Relaxed structures from a DFT study of Ru on Si's site in GeSi3 (P-4m2)

They can include metastable forms and reference structures, such as a clean host or a free molecule. Learned potentials proposed many of the starting structures, and made any amorphous part.

A periodic cell (Ge12RuSi35, charge -2), relaxed in r2SCAN:
48
Lattice="-3.8855 -7.7711 -5.4926 3.8855 -7.7711 5.4926 -7.7711 3.8855 5.4926" pbc="T T T"
Ge -3.922 -7.748 -5.452
Si -5.989 -5.825 -2.736
Si -1.925 -7.558 -1.561
Si -1.952 -4.106 -1.556
Si -1.947 -11.632 -1.409
Si -5.827 -7.767 -1.406
Si -5.848 -3.881 -1.398
Ge -3.83 -7.751 -0.051
Ge -0.047 -7.759 -0.056
Ge -3.835 -3.903 -0.053
Ge -0.051 -3.898 -0.058
Ge -0.036 -11.682 0.043
Ge -7.754 -7.771 0.03
Ge -7.746 -3.84 0.073
Si -3.902 -9.69 1.392
Si -0.027 -9.701 1.376
Si -7.737 -5.826 1.427
Si -3.89 -5.827 1.392
Si 0.006 -5.828 1.379
Si -3.784 -1.959 1.374
Si 0.051 -1.956 1.371
Si -0.161 -13.605 1.536
Si -7.625 -1.936 1.571
Ru -9.726 -1.94 2.458
Si 1.892 -9.777 2.75
Si -1.957 -9.714 2.738
Si -9.689 -5.77 2.745
Si -1.934 -5.827 2.734
Si -1.877 -1.934 2.728
Si -5.822 -9.71 2.781
Si -5.801 -5.84 2.789
Si 1.927 -5.83 2.753
Si -5.652 -1.943 2.756
Si -1.954 -7.769 4.079
Si 1.93 -7.797 4.084
Si -5.805 -3.879 4.106
Si -1.942 -3.88 4.074
Si -5.812 -0.009 4.109
Si -5.832 -11.637 4.157
Si -5.827 -7.784 4.154
Ge -0.013 -7.769 5.497
Ge -3.873 -3.896 5.522
Ge -0.014 -3.876 5.5
Ge -3.856 -7.805 5.559
Si -3.926 -5.836 6.927
Si -0.111 -5.823 6.902
Si -3.884 -1.945 6.922
Si -2.004 -5.815 8.29

A periodic cell (Ge12RuSi35), relaxed in r2SCAN:
48
Lattice="-3.8855 -7.7711 -5.4926 3.8855 -7.7711 5.4926 -7.7711 3.8855 5.4926" pbc="T T T"
Ge -3.875 -7.775 -5.478
Si -5.811 -5.827 -2.733
Ru -1.94 -5.82 -2.694
Si -1.936 -11.661 -1.387
Si -5.827 -7.768 -1.402
Si -1.949 -7.764 -1.413
Si -5.837 -3.881 -1.39
Si -1.95 -3.889 -1.403
Ge -3.881 -11.657 0.011
Ge -3.889 -7.772 0.01
Ge -0.007 -7.776 -0.001
Ge -7.787 -3.882 0.012
Ge -3.892 -3.888 0.013
Si -3.885 -9.72 1.413
Si -0.001 -9.718 1.412
Si -7.773 -5.831 1.396
Si -3.889 -5.829 1.411
Si -0.003 -5.829 1.403
Si -7.834 -1.941 1.444
Si -3.897 -1.94 1.414
Si -0.008 -1.94 1.406
Si 0.068 -13.598 1.456
Si -9.715 -5.828 2.73
Si -5.835 -5.823 2.749
Si 1.94 -5.83 2.746
Si -5.831 -9.717 2.754
Si -1.941 -9.713 2.759
Si -1.942 -5.825 2.753
Si -5.847 -1.945 2.761
Si -1.945 -1.942 2.757
Si -5.833 -11.661 4.091
Si -5.829 -7.768 4.085
Si -1.944 -7.77 4.094
Si 1.945 -7.768 4.113
Si -5.828 -3.888 4.097
Si -1.938 -3.887 4.095
Si -5.827 0.002 4.089
Ge -7.755 -7.764 5.504
Ge -3.894 -7.773 5.5
Ge -0.004 -7.775 5.504
Ge -3.884 -3.888 5.499
Ge -7.771 0.001 5.485
Ge -3.885 -0.003 5.491
Si -3.879 -5.832 6.893
Si 0.012 -5.832 6.899
Si -3.886 -1.944 6.897
Si -5.823 -5.829 8.231
Si -1.935 -5.831 8.242

A periodic cell (Ge12RuSi35, charge -1, atomic moments summing to 0.5 μB), relaxed in r2SCAN:
48
Lattice="-3.8855 -7.7711 -5.4926 3.8855 -7.7711 5.4926 -7.7711 3.8855 5.4926" pbc="T T T"
Ge -3.898 -7.766 -5.479
Si -5.899 -5.826 -2.75
Si -1.938 -7.664 -1.485
Si -1.954 -3.998 -1.477
Si -1.945 -11.645 -1.411
Si -5.824 -7.767 -1.416
Si -5.837 -3.882 -1.408
Ge -0.014 -11.662 0.012
Ge -7.762 -7.772 -0.001
Ge -3.861 -7.762 -0.027
Ge -0.024 -7.768 -0.035
Ge -7.765 -3.87 0.022
Ge -3.866 -3.891 -0.024
Si -3.895 -9.705 1.394
Si -0.011 -9.71 1.384
Si -7.757 -5.83 1.399
Si -3.89 -5.826 1.391
Si 0.002 -5.828 1.38
Si -3.839 -1.948 1.391
Si 0.023 -1.949 1.379
Si -0.058 -13.601 1.47
Si -7.714 -1.944 1.473
Ru -9.717 -1.939 2.624
Si -1.948 -9.714 2.737
Si 1.92 -9.749 2.738
Si -9.702 -5.797 2.729
Si -1.937 -5.826 2.732
Si 1.933 -5.83 2.739
Si -5.753 -1.943 2.746
Si -1.908 -1.938 2.734
Si -5.829 -9.714 2.755
Si -5.82 -5.833 2.757
Si -5.833 -11.651 4.11
Si -5.831 -7.776 4.108
Si -1.947 -7.77 4.075
Si 1.936 -7.784 4.088
Si -5.819 -3.884 4.089
Si -1.943 -3.884 4.075
Si -5.823 -0.004 4.087
Ge -3.875 -7.786 5.512
Ge -0.009 -7.773 5.493
Ge -3.883 -3.895 5.5
Ge -0.006 -3.878 5.49
Ge -7.796 -0.004 5.452
Si -3.905 -5.836 6.9
Si -0.052 -5.826 6.889
Si -3.887 -1.945 6.895
Si -1.971 -5.824 8.253

A periodic cell (Ge12RuSi35, charge -2), relaxed in r2SCAN:
48
Lattice="-3.8855 -7.7711 -5.4926 3.8855 -7.7711 5.4926 -7.7711 3.8855 5.4926" pbc="T T T"
Si -2.16 -5.775 -2.827
Si -1.958 -9.684 -2.722
Si -5.832 -5.762 -2.567
Si -1.901 -11.645 -1.405
Si -1.963 -7.712 -1.431
Si -1.969 -3.881 -1.41
Si -5.853 -7.742 -1.33
Si -5.861 -3.836 -1.295
Ge -3.843 -11.655 0.012
Ge -3.87 -7.755 0.021
Ge -0.023 -7.776 0.001
Ge -3.87 -3.834 0.036
Ge -0.031 -3.833 0.006
Ge -7.792 -7.766 0.05
Ge -7.802 -3.819 0.066
Ru -0.189 -13.678 1.443
Si 0.005 -9.781 1.38
Si -3.853 -9.702 1.404
Si -7.786 -5.795 1.421
Si -3.87 -5.796 1.415
Si 0.006 -5.808 1.392
Si -3.893 -1.906 1.441
Si 0.003 -1.842 1.388
Si -7.876 -1.88 1.462
Si -5.799 -9.715 2.736
Si -5.818 -5.804 2.746
Si -1.915 -9.724 2.769
Si -1.924 -5.813 2.764
Si 1.932 -5.832 2.753
Si -5.875 -1.916 2.76
Si -1.931 -1.884 2.776
Si -5.765 -11.689 4.02
Si -5.822 -7.759 4.068
Si -1.898 -7.77 4.1
Si 1.99 -7.795 4.062
Si -5.834 -3.869 4.09
Si -1.91 -3.852 4.092
Si -5.838 0.018 4.1
Ge -7.67 -11.549 5.395
Ge -7.723 -7.919 5.52
Ge -3.872 -7.771 5.48
Ge 0.066 -7.761 5.495
Ge -3.876 -3.869 5.491
Si -3.869 -5.831 6.875
Si 0.085 -5.832 6.908
Si -3.889 -1.951 6.92
Si -1.889 -5.861 8.188
Si -5.826 -5.844 8.22

A periodic cell (Ge12RuSi35, charge -2, atomic moments summing to 1 μB), relaxed in r2SCAN:
48
Lattice="-3.8855 -7.7711 -5.4926 3.8855 -7.7711 5.4926 -7.7711 3.8855 5.4926" pbc="T T T"
Si -5.819 -5.823 -2.774
Si -1.944 -9.686 -2.74
Si -1.934 -11.644 -1.425
Si -1.918 -7.752 -1.407
Si -5.843 -7.745 -1.41
Si -5.849 -3.906 -1.405
Si -1.925 -3.895 -1.405
Ge -0.014 -11.777 -0.004
Ge -7.77 -7.775 0.017
Ge -3.877 -7.768 -0.019
Ge 0.004 -7.803 0.02
Ge -7.777 -3.864 0.014
Ge -3.879 -3.874 -0.019
Ge 0 -3.849 0.015
Si -0.007 -9.787 1.391
Si -3.882 -9.714 1.381
Si -7.773 -5.817 1.404
Si -3.877 -5.819 1.384
Si 0.006 -5.828 1.39
Si -7.769 -1.932 1.437
Si -3.862 -1.94 1.399
Si 0.016 -1.865 1.392
Ru 0.013 -13.607 1.49
Si -5.818 -9.721 2.735
Si -1.944 -9.731 2.746
Si 1.922 -9.743 2.744
Si -5.812 -5.823 2.736
Si -1.938 -5.832 2.746
Si 1.927 -5.835 2.749
Si -9.711 -1.934 2.739
Si -5.803 -1.938 2.742
Si -1.92 -1.922 2.747
Si -5.831 -11.667 4.07
Si -5.842 -7.772 4.073
Si -1.942 -7.785 4.089
Si 1.953 -7.794 4.068
Si -5.825 -3.886 4.083
Si -1.932 -3.876 4.079
Si -5.826 0.005 4.084
Ge -7.77 -11.539 5.476
Ge -3.896 -7.789 5.494
Ge 0.016 -7.769 5.485
Ge -3.883 -3.893 5.495
Ge 0.011 -3.9 5.488
Si -3.905 -5.844 6.891
Si -0.002 -5.84 6.902
Si -3.897 -1.955 6.902
Si -1.95 -5.839 8.215

A periodic cell (Ge12RuSi35), relaxed in r2SCAN:
48
Lattice="-3.8855 -7.7711 -5.4926 3.8855 -7.7711 5.4926 -7.7711 3.8855 5.4926" pbc="T T T"
Ge -3.881 -7.772 -5.484
Si -5.764 -5.816 -2.759
Si -2.009 -5.814 -2.776
Si -1.943 -9.695 -2.737
Si -1.944 -11.639 -1.391
Si -5.822 -7.758 -1.393
Si -1.96 -7.762 -1.399
Si -5.809 -3.872 -1.396
Si -1.956 -3.865 -1.403
Ge -3.884 -11.64 0.014
Ge 0.007 -11.629 0.015
Ge -7.774 -7.756 0.013
Ge -3.885 -7.761 0.021
Ge -0.01 -7.75 -0.003
Ge -7.758 -3.873 0.004
Ge -3.878 -3.863 0.018
Ge -0.006 -3.876 -0.007
Ru -0.003 -13.591 1.375
Si -3.879 -9.702 1.417
Si 0.002 -9.693 1.437
Si -7.775 -5.812 1.407
Si -3.882 -5.811 1.409
Si 0.002 -5.813 1.418
Si -7.792 -1.929 1.409
Si -3.892 -1.924 1.417
Si -0.008 -1.935 1.433
Si -5.827 -5.806 2.75
Si -5.826 -9.702 2.756
Si -1.941 -9.696 2.771
Si 1.951 -9.702 2.759
Si -1.942 -5.812 2.762
Si 1.946 -5.814 2.76
Si -5.84 -1.926 2.757
Si -1.95 -1.928 2.769
Si -5.817 -11.644 4.092
Si -5.819 -7.754 4.09
Si -1.943 -7.753 4.108
Si 1.937 -7.759 4.107
Si -5.831 -3.871 4.096
Si -1.943 -3.872 4.105
Si -5.827 0.016 4.092
Ge -3.887 -7.761 5.507
Ge -0.001 -7.756 5.511
Ge -3.89 -3.872 5.507
Si -3.882 -5.818 6.9
Si 0.026 -5.812 6.902
Si -3.886 -1.931 6.905
Si -1.93 -5.818 8.243

A periodic cell (Ge12RuSi35, charge -4), relaxed in r2SCAN:
48
Lattice="-3.8855 -7.7711 -5.4926 3.8855 -7.7711 5.4926 -7.7711 3.8855 5.4926" pbc="T T T"
Ru -3.858 -5.802 -3.8
Si -5.937 -5.822 -2.867
Si -5.836 -7.717 -1.47
Si -5.829 -3.942 -1.479
Si -1.908 -3.941 -1.453
Si -1.898 -11.659 -1.389
Si -1.865 -7.745 -1.413
Ge -3.862 -7.754 -0.058
Ge -3.866 -3.882 -0.066
Ge -7.745 -7.773 0.011
Ge -7.712 -3.871 0.018
Ge -0.006 -3.841 0.025
Ge 0.016 -15.306 0.104
Ge -0.015 -11.847 0.098
Si -0.012 -9.792 1.402
Si -3.893 -9.706 1.354
Si -7.754 -5.824 1.411
Si -3.873 -5.805 1.376
Si 0.02 -5.816 1.405
Si -3.822 -1.965 1.394
Si -7.654 -1.935 1.434
Si 0.056 -1.847 1.41
Si -1.96 -9.733 2.726
Si -1.932 -5.827 2.743
Si -9.574 -1.946 2.695
Si -5.723 -1.949 2.747
Si -1.892 -1.922 2.739
Si -5.806 -9.73 2.76
Si 1.899 -9.74 2.774
Si -9.683 -5.814 2.784
Si -5.791 -5.829 2.752
Si 1.937 -5.84 2.773
Si -5.833 -11.664 4.132
Si -5.862 -7.787 4.107
Si -1.955 -7.787 4.077
Si 1.997 -7.783 4.102
Si -5.784 -3.881 4.072
Si -1.936 -3.876 4.065
Si -5.827 -0.002 4.091
Ge -3.893 -7.787 5.517
Ge 0.012 -7.774 5.474
Ge -7.719 -3.915 5.538
Ge -3.867 -3.893 5.521
Ge 0.005 -3.904 5.477
Si -3.93 -5.838 6.927
Si -0.121 -5.837 6.874
Si -3.89 -1.955 6.925
Si -2 -5.829 8.261

A periodic cell (Ge12RuSi35, charge -3, atomic moments summing to 0.4 μB), relaxed in r2SCAN:
48
Lattice="-3.8855 -7.7711 -5.4926 3.8855 -7.7711 5.4926 -7.7711 3.8855 5.4926" pbc="T T T"
Ru -3.86 -5.828 -3.781
Si -5.945 -5.84 -2.859
Si -5.846 -7.737 -1.454
Si -1.899 -7.726 -1.455
Si -5.844 -3.939 -1.473
Si -1.892 -11.658 -1.371
Si -1.893 -3.912 -1.432
Ge -3.868 -7.761 -0.063
Ge -3.871 -3.896 -0.065
Ge -7.743 -7.771 0.025
Ge 0.006 -7.801 0.012
Ge -7.734 -3.87 0.011
Ge 0.015 -3.85 0.028
Ge 0.021 -15.326 0.116
Ge -0.003 -11.863 0.123
Si -0.01 -9.786 1.404
Si -3.895 -9.703 1.362
Si -7.748 -5.818 1.419
Si -3.875 -5.827 1.369
Si 0.028 -5.829 1.395
Si -3.816 -1.957 1.373
Si -7.637 -1.927 1.422
Si 0.062 -1.868 1.406
Si -1.96 -9.729 2.727
Si -1.929 -5.833 2.728
Si -9.56 -1.912 2.667
Si -5.719 -1.937 2.748
Si -1.891 -1.932 2.73
Si -5.807 -9.718 2.756
Si 1.907 -9.721 2.777
Si -9.681 -5.824 2.782
Si -5.793 -5.839 2.758
Si 1.942 -5.832 2.774
Si -5.846 -11.649 4.123
Si -5.854 -7.785 4.123
Si -1.941 -7.783 4.064
Si 1.996 -7.773 4.123
Si -5.804 -3.884 4.083
Si -1.934 -3.88 4.067
Si -5.806 0.004 4.1
Ge -3.87 -7.779 5.501
Ge 0.005 -7.768 5.474
Ge -3.873 -3.894 5.513
Ge 0.001 -3.902 5.485
Si -3.93 -5.841 6.919
Si -0.124 -5.842 6.891
Si -3.886 -1.951 6.919
Si -2.007 -5.825 8.261

A periodic cell (Ge12RuSi35, charge -1, atomic moments summing to 0.5 μB), relaxed in r2SCAN:
48
Lattice="-3.8855 -7.7711 -5.4926 3.8855 -7.7711 5.4926 -7.7711 3.8855 5.4926" pbc="T T T"
Si -2.067 -5.797 -2.807
Si -1.951 -9.692 -2.729
Si -5.816 -5.801 -2.661
Si -1.919 -11.643 -1.395
Si -5.848 -7.753 -1.356
Si -1.961 -7.74 -1.415
Si -1.964 -3.871 -1.412
Si -5.845 -3.862 -1.348
Ge -3.862 -11.65 0.014
Ge -7.79 -7.765 0.038
Ge -3.88 -7.759 0.018
Ge -0.016 -7.768 -0.001
Ge -0.021 -3.859 -0.003
Ge -7.786 -3.85 0.038
Ge -3.878 -3.85 0.02
Ru -0.093 -13.612 1.419
Si -3.867 -9.703 1.409
Si 0.003 -9.737 1.413
Si -7.781 -5.806 1.417
Si -3.874 -5.803 1.405
Si 0.002 -5.815 1.404
Si -7.823 -1.906 1.433
Si -3.888 -1.918 1.426
Si -0.002 -1.891 1.408
Si -5.813 -9.708 2.744
Si -5.817 -5.8 2.741
Si -1.932 -9.714 2.772
Si -1.935 -5.812 2.762
Si 1.936 -5.823 2.759
Si -5.851 -1.922 2.757
Si -1.939 -1.905 2.771
Si -5.796 -11.664 4.058
Si -5.808 -7.75 4.068
Si -1.917 -7.763 4.103
Si 1.965 -7.773 4.095
Si -5.831 -3.87 4.093
Si -1.924 -3.861 4.098
Si -5.835 0.017 4.095
Ge -7.713 -11.601 5.461
Ge -7.723 -7.82 5.499
Ge -3.874 -7.763 5.493
Ge 0.031 -7.757 5.508
Ge -3.881 -3.87 5.498
Si -3.88 -5.821 6.888
Si 0.042 -5.823 6.909
Si -3.891 -1.943 6.916
Si -5.824 -5.823 8.241
Si -1.919 -5.835 8.217

A periodic cell (Ge24RuSi71), relaxed in r2SCAN:
96
Lattice="7.7711 0 -10.9852 3.8855 11.6566 -5.4926 7.7711 3.8855 10.9852" pbc="T T T"
Si 9.718 9.715 -13.734
Si 9.715 7.773 -12.392
Si 9.714 11.657 -12.39
Si 13.602 11.692 -12.42
Ge 7.778 3.884 -10.985
Ge 11.656 7.772 -10.986
Ge 11.66 11.665 -10.996
Si 7.807 1.946 -9.556
Si 7.77 5.829 -9.589
Si 11.655 5.827 -9.585
Si 7.77 9.713 -9.588
Si 11.658 9.717 -9.586
Si 15.546 13.6 -9.581
Si 5.835 1.943 -8.234
Ru 9.714 1.945 -8.241
Si 5.833 5.827 -8.239
Si 9.711 5.825 -8.248
Si 5.829 9.714 -8.241
Si 9.711 9.714 -8.245
Si 13.598 9.716 -8.243
Si 5.828 3.885 -6.895
Si 9.718 3.851 -6.926
Si 5.828 7.771 -6.898
Si 9.714 7.769 -6.896
Si 13.599 7.769 -6.903
Si 5.827 11.655 -6.898
Si 9.716 11.657 -6.898
Si 13.599 11.659 -6.9
Ge 7.775 3.881 -5.501
Ge 11.657 3.879 -5.499
Ge 7.771 7.766 -5.497
Ge 11.658 7.769 -5.497
Ge 7.765 11.654 -5.491
Ge 11.657 11.653 -5.494
Ge 15.541 11.656 -5.495
Si 3.882 1.943 -4.093
Si 7.771 1.943 -4.094
Si 3.884 5.831 -4.096
Si 7.771 5.827 -4.091
Si 11.656 5.828 -4.092
Si 3.888 9.715 -4.096
Si 7.77 9.709 -4.094
Si 11.657 9.709 -4.09
Si 15.544 9.713 -4.093
Si 11.654 13.598 -4.096
Si 15.542 13.596 -4.089
Si 5.827 1.942 -2.75
Si 9.713 5.826 -2.75
Si 13.605 5.827 -2.751
Si 5.829 9.718 -2.754
Si 9.713 9.716 -2.751
Si 1.944 1.944 -2.744
Si 9.714 1.944 -2.75
Si 1.944 5.83 -2.748
Si 5.822 5.827 -2.749
Si 13.603 9.714 -2.748
Si 13.597 13.602 -2.748
Si 1.944 3.889 -1.405
Si 5.829 3.883 -1.403
Si 9.715 3.885 -1.405
Si 13.597 3.889 -1.403
Si 5.828 7.772 -1.404
Si 9.717 7.772 -1.41
Si 13.596 7.768 -1.406
Si 9.713 11.658 -1.407
Si 13.597 11.657 -1.407
Ge 0.006 0.006 0.003
Ge 3.88 3.882 0.004
Ge 7.771 3.886 -0.001
Ge 11.657 3.883 0.003
Ge 7.774 7.774 -0.006
Ge 11.657 7.771 0
Ge 7.771 11.664 -0.007
Ge 11.655 11.653 -0.003
Ge 15.542 11.657 -0.007
Si 3.85 1.939 1.426
Si 7.774 5.831 1.398
Si 11.661 5.827 1.4
Si 7.769 9.713 1.399
Si 11.661 9.713 1.403
Si 11.658 13.596 1.399
Si 5.823 1.943 2.746
Si 5.829 5.826 2.741
Si 9.717 5.831 2.745
Si 9.715 9.715 2.741
Si 9.719 13.601 2.747
Si 5.828 3.884 4.086
Si 9.712 3.887 4.088
Si 9.711 7.773 4.087
Si 9.712 11.656 4.085
Ge 7.769 3.884 5.491
Ge 11.656 3.887 5.49
Ge 7.768 7.771 5.49
Ge 11.655 7.772 5.489
Ge 11.655 11.66 5.487
Si 7.776 5.827 6.892

A periodic cell (Ge24RuSi71, charge -1, atomic moments summing to 0.5 μB), relaxed in r2SCAN:
96
Lattice="7.7711 0 -10.9852 3.8855 11.6566 -5.4926 7.7711 3.8855 10.9852" pbc="T T T"
Si 9.711 5.822 -13.717
Si 9.739 9.719 -13.726
Si 13.604 11.779 -12.474
Si 9.713 7.773 -12.384
Si 9.715 11.665 -12.386
Ge 7.764 0.025 -10.963
Ge 7.767 7.772 -10.981
Ge 11.661 7.772 -10.988
Ge 11.686 11.661 -11.018
Si 7.771 5.826 -9.584
Si 11.641 5.821 -9.593
Si 7.767 9.716 -9.579
Si 11.657 9.721 -9.593
Si 15.546 13.597 -9.599
Si 7.708 1.953 -9.509
Ru 9.721 1.948 -8.381
Si 13.603 9.713 -8.252
Si 5.831 5.827 -8.233
Si 9.709 5.79 -8.239
Si 5.826 9.726 -8.227
Si 9.717 9.701 -8.246
Si 9.705 3.765 -6.978
Si 5.822 3.882 -6.888
Si 9.711 7.748 -6.905
Si 5.829 7.774 -6.895
Si 13.596 7.77 -6.905
Si 9.719 11.648 -6.906
Si 5.828 11.665 -6.871
Si 13.607 11.656 -6.908
Ge 3.886 0.003 -5.491
Ge 3.881 3.891 -5.487
Ge 7.793 3.874 -5.518
Ge 11.628 3.872 -5.526
Ge 3.887 7.776 -5.488
Ge 7.774 7.768 -5.493
Ge 11.653 7.764 -5.5
Ge 7.787 11.668 -5.484
Ge 11.665 11.658 -5.505
Ge 15.545 11.656 -5.492
Si 3.884 1.945 -4.085
Si 7.767 1.936 -4.107
Si 3.881 5.832 -4.082
Si 7.771 5.817 -4.102
Si 11.657 5.814 -4.105
Si 3.903 9.723 -4.092
Si 7.769 9.714 -4.097
Si 11.654 9.713 -4.102
Si 15.543 9.711 -4.087
Si 11.715 13.596 -4.097
Si 15.577 13.602 -4.09
Si 9.713 1.942 -2.763
Si 5.832 5.837 -2.75
Si 9.715 5.827 -2.76
Si 13.595 5.827 -2.75
Si 9.714 9.72 -2.756
Si 13.594 9.715 -2.752
Si 9.791 13.595 -2.753
Si 1.945 1.945 -2.733
Si 5.834 1.94 -2.75
Si 5.837 9.751 -2.741
Si 13.642 13.602 -2.75
Si 1.937 3.88 -1.378
Si 5.83 3.888 -1.409
Si 9.716 3.884 -1.418
Si 13.599 3.885 -1.405
Si 5.831 7.787 -1.411
Si 9.714 7.773 -1.418
Si 13.594 7.771 -1.409
Si 9.722 11.659 -1.404
Si 13.6 11.658 -1.406
Ge 3.893 3.863 0.012
Ge 7.777 3.881 -0.007
Ge 11.652 3.888 -0.004
Ge 7.773 7.774 -0.007
Ge 11.649 7.767 -0.004
Ge 15.525 7.756 0.018
Ge 11.659 11.65 0.005
Ge 7.751 11.667 -0.035
Si 7.738 5.827 1.394
Si 11.6 5.827 1.402
Si 7.773 9.724 1.386
Si 11.66 9.706 1.407
Si 11.659 13.6 1.403
Si 3.958 1.932 1.457
Si 5.805 5.821 2.745
Si 9.669 5.832 2.743
Si 13.523 5.833 2.749
Si 9.71 9.715 2.741
Si 9.711 13.599 2.741
Si 5.826 3.875 4.087
Si 9.714 3.889 4.087
Si 9.709 7.774 4.09
Si 9.716 11.657 4.088
Ge 7.768 3.889 5.492
Ge 7.765 7.769 5.492
Si 7.775 5.828 6.901

A periodic cell (Ge12RuSi35), relaxed in HSE06:
48
Lattice="-3.8855 -7.7711 -5.4926 3.8855 -7.7711 5.4926 -7.7711 3.8855 5.4926" pbc="T T T"
Ge -3.875 -7.773 -5.477
Si -5.806 -5.828 -2.733
Ru -1.94 -5.819 -2.694
Si -1.934 -11.657 -1.387
Si -5.826 -7.768 -1.399
Si -1.951 -7.752 -1.42
Si -5.838 -3.881 -1.391
Si -1.947 -3.901 -1.408
Ge -3.882 -11.657 0.01
Ge -3.887 -7.769 0.009
Ge -0.012 -7.773 -0.004
Ge -7.788 -3.877 0.014
Ge -3.89 -3.889 0.006
Si -3.889 -9.718 1.411
Si -0.001 -9.719 1.407
Si -7.768 -5.827 1.396
Si -3.885 -5.826 1.408
Si -0.003 -5.83 1.4
Si -7.842 -1.94 1.447
Si -3.902 -1.945 1.412
Si -0.008 -1.938 1.406
Si 0.075 -13.604 1.461
Si -9.713 -5.821 2.729
Si 1.938 -5.828 2.749
Si -5.835 -9.714 2.755
Si -1.943 -9.712 2.756
Si -5.83 -5.827 2.751
Si -1.94 -5.825 2.755
Si -5.855 -1.946 2.759
Si -1.948 -1.94 2.755
Si -5.833 -11.66 4.092
Si -5.828 -7.768 4.093
Si -1.941 -7.771 4.097
Si 1.947 -7.771 4.109
Si -5.832 -3.889 4.096
Si -1.941 -3.885 4.095
Si -5.829 -0.001 4.091
Ge -7.757 -7.773 5.51
Ge -3.891 -7.776 5.504
Ge 0.001 -7.776 5.507
Ge -3.887 -3.888 5.498
Ge -7.773 0.002 5.487
Ge -3.886 -0.001 5.495
Si -3.876 -5.833 6.893
Si 0.015 -5.831 6.899
Si -3.889 -1.945 6.895
Si -5.822 -5.836 8.229
Si -1.933 -5.832 8.244

A periodic cell (Ge12RuSi35, charge -1, net moment 1 μB), relaxed in HSE06:
48
Lattice="-3.8855 -7.7711 -5.4926 3.8855 -7.7711 5.4926 -7.7711 3.8855 5.4926" pbc="T T T"
Ge -3.895 -7.755 -5.477
Si -5.905 -5.829 -2.749
Si -1.939 -7.649 -1.493
Si -1.953 -4.014 -1.482
Si -1.937 -11.638 -1.411
Si -5.825 -7.769 -1.411
Si -5.838 -3.886 -1.407
Ge -0.009 -11.672 0.018
Ge -7.769 -7.772 0
Ge -3.857 -7.763 -0.03
Ge -0.033 -7.774 -0.034
Ge -7.765 -3.859 0.025
Ge -3.864 -3.889 -0.029
Ge -0.032 -3.885 -0.038
Si -3.897 -9.706 1.39
Si -0.015 -9.717 1.385
Si -7.754 -5.825 1.395
Si -3.888 -5.826 1.384
Si 0.001 -5.829 1.375
Si -3.833 -1.947 1.386
Si 0.027 -1.94 1.377
Si -0.058 -13.601 1.484
Si -7.711 -1.945 1.487
Ru -9.716 -1.938 2.615
Si 1.917 -9.762 2.739
Si -1.953 -9.713 2.74
Si -9.699 -5.786 2.729
Si -1.937 -5.823 2.731
Si 1.93 -5.827 2.741
Si -5.744 -1.944 2.747
Si -1.905 -1.938 2.734
Si -5.83 -9.715 2.757
Si -5.817 -5.833 2.755
Si -5.833 -11.652 4.111
Si -5.828 -7.776 4.11
Si -1.947 -7.766 4.078
Si 1.944 -7.788 4.082
Si -5.827 -3.885 4.09
Si -1.94 -3.883 4.079
Si -5.83 -0.004 4.089
Ge -3.875 -7.795 5.517
Ge -0.001 -7.772 5.487
Ge -3.886 -3.892 5.497
Ge 0 -3.884 5.49
Si -3.911 -5.838 6.894
Si -0.058 -5.83 6.89
Si -3.888 -1.945 6.895
Si -1.981 -5.825 8.253

A periodic cell (Ge12RuSi35, charge -2), relaxed in HSE06:
48
Lattice="-3.8855 -7.7711 -5.4926 3.8855 -7.7711 5.4926 -7.7711 3.8855 5.4926" pbc="T T T"
Ge -3.916 -7.735 -5.445
Si -6.009 -5.827 -2.735
Si -1.928 -7.539 -1.575
Si -1.954 -4.129 -1.57
Si -1.932 -11.624 -1.409
Si -5.821 -7.766 -1.401
Si -5.845 -3.885 -1.394
Ge -3.818 -7.754 -0.054
Ge -0.064 -7.766 -0.055
Ge -3.826 -3.899 -0.058
Ge -0.071 -3.89 -0.06
Ge -3.889 -11.648 0.004
Ge -7.758 -7.766 0.023
Ge -0.03 -11.696 0.055
Ge -7.747 -3.829 0.075
Si -3.902 -9.69 1.391
Si -0.026 -9.709 1.377
Si -7.738 -5.819 1.421
Si -3.893 -5.826 1.384
Si 0.007 -5.827 1.368
Si -3.768 -1.959 1.373
Si 0.059 -1.948 1.367
Si -0.166 -13.607 1.559
Si -7.614 -1.938 1.586
Ru -9.721 -1.943 2.433
Si -1.958 -9.714 2.744
Si -9.687 -5.757 2.748
Si -1.933 -5.823 2.727
Si -1.863 -1.935 2.734
Si 1.889 -9.791 2.758
Si -5.823 -9.712 2.784
Si -5.803 -5.837 2.788
Si 1.924 -5.826 2.755
Si -5.635 -1.941 2.762
Si -1.954 -7.763 4.082
Si 1.944 -7.801 4.081
Si -5.818 -3.877 4.111
Si -1.941 -3.882 4.083
Si -5.827 -0.01 4.115
Si -5.831 -11.642 4.159
Si -5.828 -7.782 4.157
Ge -0.004 -7.772 5.49
Ge -3.88 -3.895 5.522
Ge -3.857 -7.818 5.562
Si -3.937 -5.842 6.92
Si -0.13 -5.827 6.896
Si -3.884 -1.94 6.919
Si -2.019 -5.818 8.29
